Relaxed structures from a DFT study of HCO adsorbed on Si-terminated IrSi(011) (axes b < a < c)

They can include metastable forms and reference structures, such as a clean host or a free molecule. Learned potentials proposed many of the starting structures, and made any amorphous part.

A slab (CHIr48OSi48), relaxed in rev-vdW-DF2 with the first 48 atoms held:
99
Lattice="13.176 0 0 -5.5698 11.9409 0 0 0 22.5" pbc="T T F"
Si 6.923 2.416 6
Si -0.296 2.818 6
Si 2.237 5.401 6
Si 8.194 5.803 6
Si -2.449 8.386 6
Si 3.507 8.788 6
Si 6.04 11.371 6
Si -1.179 11.774 6
Ir 0.398 0.6 6.788
Ir 4.62 2.107 6.788
Ir 8.888 3.585 6.788
Ir -0.066 5.092 6.788
Ir 4.201 6.571 6.788
Ir 8.423 8.078 6.788
Ir -0.485 9.556 6.788
Ir 3.737 11.063 6.788
Ir 6.696 0.194 7.05
Ir 10.963 1.672 7.05
Ir 2.009 3.179 7.05
Ir 6.277 4.657 7.05
Ir -2.677 6.164 7.05
Ir 1.59 7.643 7.05
Ir 5.812 9.15 7.05
Ir -3.096 10.628 7.05
Si 2.703 0.961 7.837
Si 8.66 1.364 7.837
Si 11.193 3.947 7.837
Si 3.973 4.349 7.837
Si 6.506 6.932 7.837
Si -0.713 7.334 7.837
Si 1.82 9.917 7.837
Si 7.777 10.319 7.837
Si 12.434 0.724 8.916
Si 5.215 1.126 8.916
Si 7.747 3.709 8.916
Si 0.528 4.111 8.916
Si 3.061 6.694 8.916
Si 9.018 7.096 8.916
Si -1.625 9.68 8.916
Si 4.331 10.082 8.916
Ir 10.131 0.415 9.704
Ir 1.222 1.894 9.704
Ir 5.444 3.401 9.704
Ir 9.712 4.879 9.704
Ir 0.758 6.386 9.704
Ir 5.025 7.864 9.704
Ir -3.929 9.371 9.704
Ir 0.339 10.849 9.704
Ir 7.525 1.506 9.911
Ir -1.37 2.981 9.913
Ir 7.115 5.957 9.911
Ir -1.845 7.477 9.914
Ir 2.426 8.946 9.912
Ir 6.641 10.459 9.911
Ir -2.263 11.926 9.913
Ir 2.836 4.483 9.986
Si 3.513 2.265 10.725
Si 9.509 2.652 10.738
Si -1.171 5.26 10.738
Si 4.842 5.639 10.738
Si 7.318 8.244 10.747
Si 2.631 11.226 10.739
Si -4.543 11.601 10.742
Si 0.136 8.623 10.754
Si 0.154 2.138 11.876
Si 6.14 2.512 11.873
Si 8.611 5.135 11.88
Si 1.457 5.511 11.877
Si 3.917 8.122 11.886
Si -3.228 8.476 11.888
Si -0.781 11.106 11.883
Si 5.257 11.459 11.879
Ir 6.839 0.301 12.567
Ir 10.998 1.859 12.574
Ir 6.318 4.839 12.602
Ir -2.519 6.26 12.583
Ir 1.618 7.837 12.61
Ir 5.972 9.252 12.596
Ir -3.075 10.799 12.621
Ir 4.164 1.365 12.783
Ir 8.384 2.885 12.802
Ir 2.101 3.327 12.796
Ir -0.5 4.353 12.823
Ir 3.707 5.863 12.78
Ir 8.007 7.321 12.807
Ir -0.99 8.861 12.817
Ir 3.316 10.317 12.808
Ir 7.501 11.84 12.774
Si 9.107 0.656 13.404
Si 4.475 3.621 13.434
Si 10.352 4.044 13.417
Si -0.271 6.632 13.422
Si 5.667 7.034 13.408
Si 8.22 9.601 13.425
Si 0.982 10.033 13.416
Si 1.883 0.979 13.553
C 1.602 3.049 14.662
O 1.555 1.829 15.123
H 1.36 3.824 15.408

A slab (CHIr48OSi48), relaxed in rev-vdW-DF2 with the first 48 atoms held:
99
Lattice="13.176 0 0 -5.5698 11.9409 0 0 0 22.5" pbc="T T F"
Si 6.923 2.416 6
Si -0.296 2.818 6
Si 2.237 5.401 6
Si 8.194 5.803 6
Si -2.449 8.386 6
Si 3.507 8.788 6
Si 6.04 11.371 6
Si -1.179 11.774 6
Ir 0.398 0.6 6.788
Ir 4.62 2.107 6.788
Ir 8.888 3.585 6.788
Ir -0.066 5.092 6.788
Ir 4.201 6.571 6.788
Ir 8.423 8.078 6.788
Ir -0.485 9.556 6.788
Ir 3.737 11.063 6.788
Ir 6.696 0.194 7.05
Ir 10.963 1.672 7.05
Ir 2.009 3.179 7.05
Ir 6.277 4.657 7.05
Ir -2.677 6.164 7.05
Ir 1.59 7.643 7.05
Ir 5.812 9.15 7.05
Ir -3.096 10.628 7.05
Si 2.703 0.961 7.837
Si 8.66 1.364 7.837
Si 11.193 3.947 7.837
Si 3.973 4.349 7.837
Si 6.506 6.932 7.837
Si -0.713 7.334 7.837
Si 1.82 9.917 7.837
Si 7.777 10.319 7.837
Si 12.434 0.724 8.916
Si 5.215 1.126 8.916
Si 7.747 3.709 8.916
Si 0.528 4.111 8.916
Si 3.061 6.694 8.916
Si 9.018 7.096 8.916
Si -1.625 9.68 8.916
Si 4.331 10.082 8.916
Ir 10.131 0.415 9.704
Ir 1.222 1.894 9.704
Ir 5.444 3.401 9.704
Ir 9.712 4.879 9.704
Ir 0.758 6.386 9.704
Ir 5.025 7.864 9.704
Ir -3.929 9.371 9.704
Ir 0.339 10.849 9.704
Ir 7.526 1.501 9.913
Ir 2.833 4.482 9.905
Ir 7.11 5.955 9.91
Ir -1.854 7.491 9.899
Ir 2.425 8.945 9.904
Ir 6.635 10.456 9.909
Ir -2.263 11.924 9.906
Ir -1.349 3.02 10.006
Si 3.521 2.262 10.725
Si -1.189 5.314 10.692
Si 4.812 5.631 10.727
Si 7.311 8.238 10.727
Si 0.131 8.623 10.733
Si 2.626 11.225 10.732
Si -4.557 11.589 10.73
Si 9.51 2.635 10.755
Si 0.076 2.014 11.869
Si 6.118 2.458 11.878
Si 8.565 5.075 11.873
Si 1.405 5.438 11.863
Si 3.884 8.069 11.873
Si -3.263 8.409 11.872
Si -0.79 11.065 11.878
Si 5.229 11.418 11.889
Ir 2.138 3.198 12.542
Ir -2.519 6.18 12.531
Ir 1.564 7.776 12.548
Ir 6.827 0.242 12.577
Ir 10.936 1.781 12.636
Ir 6.256 4.801 12.57
Ir 5.942 9.191 12.567
Ir -3.1 10.754 12.557
Ir 4.181 1.304 12.783
Ir 8.341 2.843 12.793
Ir -0.522 4.152 12.769
Ir 3.645 5.823 12.773
Ir 7.977 7.262 12.77
Ir -1.038 8.817 12.782
Ir 3.28 10.246 12.773
Ir 7.472 11.765 12.8
Si 9.067 0.581 13.422
Si 1.853 0.99 13.415
Si 4.378 3.591 13.393
Si 10.292 4.013 13.44
Si 5.628 6.984 13.405
Si 8.203 9.534 13.413
Si 0.953 9.959 13.411
Si -0.345 6.637 13.463
C 0.001 4.557 14.608
O 0.027 5.79 15.016
H 0.27 3.812 15.376
